Relaxed structures from a DFT study of the aqueous cleavage of the Ti-O bond of Ti(OH)3-OTi(OH)3 (a cluster model of TiO2) by water (helped by NH3); 3 further explicit waters, hydrolysis

They can include metastable forms and fragments. Learned potentials proposed many of the starting structures.

The reactants' complex (17 H, 1 N, 11 O and 2 Ti atoms, singlet), relaxed in B3LYP-D4 in a continuum of water:
31
pbc="F F F"
O 0.4 2.199 -0.68
Ti -0.314 1.881 0.828
O -1.334 3.316 1.419
O 1.095 1.481 2.023
O -1.416 0.367 0.673
Ti -1.848 -0.786 -0.638
O -0.309 -1.698 -1.109
O -3.065 -2.006 -0.006
O -2.462 0.112 -2.074
O -1.292 2.424 -2.767
N 2.59 -0.6 0.886
O 1.684 0.082 -1.736
O 0.817 -2.833 1.091
O -0.809 -1.394 2.892
H -0.617 2.4 -2.035
H -1.414 4.145 0.924
H 0.863 1.332 2.953
H 0.439 -1.139 -1.441
H -3.787 -2.362 -0.549
H -2.075 0.976 -2.396
H -0.781 2.351 -3.587
H 2.103 -1.501 1.069
H 2.514 -0.392 -0.128
H 2.103 0.168 1.409
H 3.572 -0.661 1.167
H 1.239 0.922 -1.435
H 2.055 0.264 -2.612
H 0.985 -3.783 1.009
H 0.378 -2.553 0.246
H -1.074 -0.717 2.238
H -0.24 -1.995 2.366

The products' complex (17 H, 1 N, 11 O and 2 Ti atoms, singlet), relaxed in B3LYP-D4 in a continuum of water:
31
pbc="F F F"
O 0.742 1.48 1.45
Ti 0.611 2.215 -0.267
O 1.468 3.87 -0.273
O -1.221 2.402 -0.717
O 1.284 1.144 -1.401
Ti 0.058 -2.313 1.036
O 1.472 -1.248 1.465
O 0.066 -3.852 2.042
O 0.187 -2.802 -0.69
O -1.625 0.954 2.656
N -2.276 -0.134 -1.165
O -1.48 -1.361 1.285
O 3.159 -0.588 -0.509
O 0.083 -0.909 -2.592
H 1.021 0.54 1.527
H 2.155 4.104 -0.914
H -1.756 3.026 -0.201
H 2.178 -1.055 0.782
H -0.075 -3.869 3.002
H 0.163 -2.148 -1.445
H -0.788 1.289 2.239
H -2.331 1.504 2.284
H -1.641 -0.512 -1.89
H -2.014 0.87 -1.004
H -3.252 -0.215 -1.46
H -1.571 -0.541 1.846
H -2.112 -0.66 -0.281
H 2.539 0.095 -0.88
H 3.941 -0.094 -0.222
H 0.432 -1.065 -3.482
H 0.582 -0.127 -2.219
